Relaxed point defects in Co3Ga5Ni4 (P-3m1)

Each is one defect in a periodic cell, named by the atoms that it adds and removes. Nearby atoms may have rearranged, and its site needn't be the most stable one. Unless it was free, the lattice is the bulk crystal's, which may come from another functional.

One Co vacancy (Co23Ga40Ni32, net moment 39.8 μB), relaxed in r2SCAN:
95
Lattice="-8.0987 0 0 12.1481 -7.0137 0 -24.2962 14.0274 19.9481" pbc="T T T"
Co 2.025 -3.507 0
Co 6.074 -3.507 0
Co -4.049 0 0
Co 0 0 0
Co 4.049 -4.676 0.801
Co 8.099 -4.676 0.809
Co -2.025 -1.169 0.801
Co 2.025 -1.169 0.801
Co 6.073 -5.845 1.618
Co 10.124 -5.845 1.618
Co 0 -2.337 1.618
Co 4.049 -2.338 1.608
Ga 2.023 -3.508 2.449
Ga 6.076 -3.508 2.449
Ga -4.049 0.002 2.449
Ga 0 0 2.449
Ni 4.049 -4.678 3.309
Ni -2.023 -1.168 3.309
Ni 2.023 -1.168 3.309
Ni -4.049 2.338 3.325
Ga 4.049 -2.338 4.141
Ga 0 -2.339 4.159
Ga -6.074 1.169 4.159
Ga -2.025 1.169 4.159
Ni 2.029 -3.504 4.966
Ni 6.07 -3.504 4.966
Ni -4.049 -0.005 4.966
Ni 0 0 4.969
Ga -2.022 -1.167 5.799
Ga 2.022 -1.167 5.799
Ga -8.099 2.334 5.799
Ga -4.049 2.338 5.819
Ni -6.098 1.155 6.691
Ni -2 1.155 6.691
Ni -12.148 4.704 6.691
Ni -8.099 4.676 6.665
Ga -4.049 0.015 7.471
Ga 0 0 7.546
Ga -10.137 3.499 7.471
Ga -6.061 3.499 7.471
Ni -4.049 2.338 8.327
Ni -8.099 2.367 8.302
Ni -14.198 5.83 8.302
Ni -10.098 5.83 8.302
Ga -6.126 1.139 9.172
Ga -1.973 1.139 9.172
Ga -12.148 4.736 9.172
Ga -8.099 4.676 9.158
Co -10.123 3.507 9.974
Co -6.074 3.507 9.974
Co -16.197 7.014 9.974
Ga -8.099 2.278 10.776
Ga -4.049 2.338 10.79
Ga -14.121 5.875 10.776
Ga -10.175 5.875 10.776
Ni -6.049 1.184 11.647
Ni -2.05 1.184 11.647
Ni -12.148 4.647 11.647
Ni -8.099 4.676 11.621
Ga -12.148 7.014 12.402
Ga -10.11 3.515 12.477
Ga -6.087 3.515 12.477
Ga -16.197 6.998 12.477
Ni -8.099 2.31 13.257
Ni -4.049 2.338 13.283
Ni -14.148 5.859 13.257
Ni -10.148 5.859 13.257
Ga -12.148 4.679 14.149
Ga -8.099 4.676 14.129
Ga -18.225 8.181 14.149
Ga -14.17 8.181 14.149
Ni -16.197 7.019 14.982
Ni -12.148 7.014 14.979
Ni -22.276 10.518 14.982
Ni -18.218 10.518 14.982
Ga -14.173 5.844 15.789
Ga -10.123 5.844 15.789
Ga -20.247 9.352 15.789
Ga -16.197 9.352 15.807
Ni -18.224 8.182 16.639
Ni -14.171 8.182 16.639
Ni -24.296 11.691 16.639
Ni -20.247 11.69 16.623
Ga -16.197 7.012 17.499
Ga -12.148 7.014 17.499
Ga -22.27 10.521 17.499
Ga -18.224 10.521 17.499
Co -20.247 9.351 18.33
Co -16.197 9.352 18.34
Co -26.32 12.859 18.33
Co -22.272 12.859 18.33
Co -18.222 8.183 19.147
Co -14.173 8.183 19.147
Co -24.296 11.689 19.147
Co -20.247 11.69 19.139
